Relaxed point defects in Fe10GaB3 (Fm-3m)

Each is one defect in a periodic cell, named by the atoms that it adds and removes. Nearby atoms may have rearranged, and its site needn't be the most stable one. Unless it was free, the lattice is the bulk crystal's, which may come from another functional.

One interstitial H atom (B12Fe40Ga4H, net moment 94.3 μB), relaxed in r2SCAN with the lattice free:
57
Lattice="5.3226 -5.3226 0 -5.3287 -5.3288 0.0026 0.0026 0.0026 -10.647" pbc="T T T"
Fe -1.796 -8.844 -10.643
Fe -3.504 -7.136 -10.643
Fe -3.497 -3.515 -10.619
Fe -1.215 -6.555 -9.414
Fe 1.24 -6.546 -9.425
Fe -1.206 -4.1 -9.425
Fe 1.239 -4.102 -9.431
Fe 0.008 -8.838 -8.832
Fe -3.498 -5.332 -8.832
Fe 3.539 -5.322 -8.848
Fe 0.018 -1.801 -8.848
B 0.016 -5.325 -8.248
Ga -2.649 -2.667 -7.997
Ga 2.67 -2.67 -7.986
B -5.311 -5.329 -7.737
Fe 0.015 -7.12 -7.119
Fe -1.78 -5.325 -7.119
Fe 1.816 -5.324 -7.128
Fe 0.016 -3.524 -7.128
Fe -4.082 -4.1 -6.551
Fe -1.21 -1.228 -6.555
Fe -1.21 -9.427 -6.548
Fe -4.087 -6.55 -6.548
B 0.012 -8.247 -5.324
Fe -1.789 -7.129 -5.326
Fe 1.813 -7.125 -5.327
B -2.907 -5.328 -5.324
B 2.938 -5.323 -5.33
Fe -1.784 -3.527 -5.327
Fe 1.819 -3.521 -5.332
B 0.017 -2.403 -5.33
Fe -1.218 -9.426 -4.103
Fe -4.086 -6.558 -4.103
Fe -4.082 -4.1 -4.109
Fe -1.211 -1.229 -4.107
Fe 0.01 -7.134 -3.52
Fe -1.794 -5.33 -3.52
Fe 1.808 -5.325 -3.536
Fe 0.015 -3.532 -3.536
B -5.312 -5.33 -2.944
Ga -2.644 -7.984 -2.658
Ga -2.643 -2.66 -2.663
B 0.012 -5.329 -2.409
Fe -0.016 -8.839 -1.816
Fe -3.499 -5.356 -1.816
Fe 3.525 -5.332 -1.817
Fe 0.008 -1.815 -1.817
Fe -1.211 -6.551 -1.226
Fe 1.239 -6.541 -1.228
Fe -1.201 -4.101 -1.228
Fe 1.242 -4.098 -1.233
H -4.562 -4.58 -0.751
B 0.011 -7.71 -0.001
B -2.37 -5.329 -0.001
B 2.428 -5.327 -0.003
B 0.013 -2.912 -0.003
Fe -1.793 -1.81 0.002
